Relaxed structures from a DFT study of gaseous iPrNH2; name: isopropylamine

They can include metastable forms and fragments. An ion may have rearranged or come apart. Learned potentials proposed many of the starting structures.

The neutral form of the molecule with SMILES CC(C)N (3 C, 9 H and 1 N atoms, singlet), relaxed in ωB97X-D3(BJ):
13
pbc="F F F"
C 1.393 -0.123 -0.032
C -0.078 0.183 -0.3
C -0.972 -1.004 0.048
N -0.48 1.336 0.516
H 2.03 0.741 -0.284
H 1.734 -0.98 -0.634
H 1.543 -0.357 1.034
H -0.192 0.388 -1.386
H -0.706 -1.889 -0.551
H -0.869 -1.256 1.116
H -2.033 -0.772 -0.146
H -1.447 1.581 0.337
H 0.079 2.15 0.284

The cation of the molecule with SMILES CC(C)N (3 C, 9 H and 1 N atoms, charge +1, doublet), relaxed in ωB97X-D3(BJ):
13
pbc="F F F"
C 1.424 -0.103 -0.024
C -0.062 0.142 -0.291
C -1.012 -1.007 0.049
N -0.501 1.372 0.268
H 2.042 0.763 -0.308
H 1.756 -0.965 -0.618
H 1.583 -0.332 1.041
H -0.171 0.354 -1.397
H -0.732 -1.889 -0.543
H -0.927 -1.264 1.116
H -2.058 -0.759 -0.186
H -1.486 1.539 0.479
H 0.144 2.149 0.416

The neutral form of the molecule with SMILES C[C](C)N (3 C, 8 H and 1 N atoms, doublet), relaxed in ωB97X-D3(BJ):
12
pbc="F F F"
C 0.162 1.389 -0.156
C 0.063 -0.099 -0.25
C -1.098 -0.791 0.386
N 1.286 -0.787 -0.177
H 0.435 1.717 0.86
H 0.921 1.786 -0.838
H -0.792 1.858 -0.409
H -1.018 -0.797 1.485
H -1.17 -1.835 0.062
H -2.035 -0.295 0.126
H 2.029 -0.369 -0.719
H 1.216 -1.777 -0.369

The anion of the molecule with SMILES C[C](C)N (3 C, 8 H and 1 N atoms, charge -1, singlet), relaxed in ωB97X-D3(BJ):
12
pbc="F F F"
C 0.143 1.38 -0.139
C -0.215 -0.005 -0.609
C -0.921 -0.731 0.514
N 1.055 -0.676 -0.933
H 0.822 1.344 0.766
H 0.679 1.949 -0.906
H -0.741 1.955 0.162
H -0.263 -0.796 1.434
H -1.181 -1.764 0.248
H -1.848 -0.227 0.818
H 1.607 -0.825 -0.061
H 0.864 -1.604 -1.295

The neutral form of the molecule with SMILES [CH2]C(C)N (3 C, 8 H and 1 N atoms, doublet), relaxed in ωB97X-D3(BJ):
12
pbc="F F F"
C 1.407 -0.495 -0.182
C 0.155 0.155 0.294
C -1.063 -0.756 0.078
N -0.06 1.403 -0.444
H 1.889 -1.258 0.417
H 1.733 -0.339 -1.204
H 0.246 0.322 1.381
H -1.19 -0.958 -0.988
H -0.937 -1.703 0.607
H -1.972 -0.273 0.452
H -0.912 1.856 -0.132
H 0.704 2.046 -0.278

The anion of the molecule with SMILES [CH2]C(C)N (3 C, 8 H and 1 N atoms, charge -1, singlet), relaxed in ωB97X-D3(BJ):
12
pbc="F F F"
C -1.234 -0.724 0.084
C -0.025 0.153 0.315
C 1.244 -0.483 -0.253
N -0.174 1.503 -0.317
H -1.036 -1.767 0.381
H -2.095 -0.364 0.674
H 0.196 0.39 1.38
H 1.102 -0.674 -1.323
H 1.443 -1.444 0.234
H 2.111 0.175 -0.121
H -0.946 1.953 0.171
H -0.586 1.282 -1.226
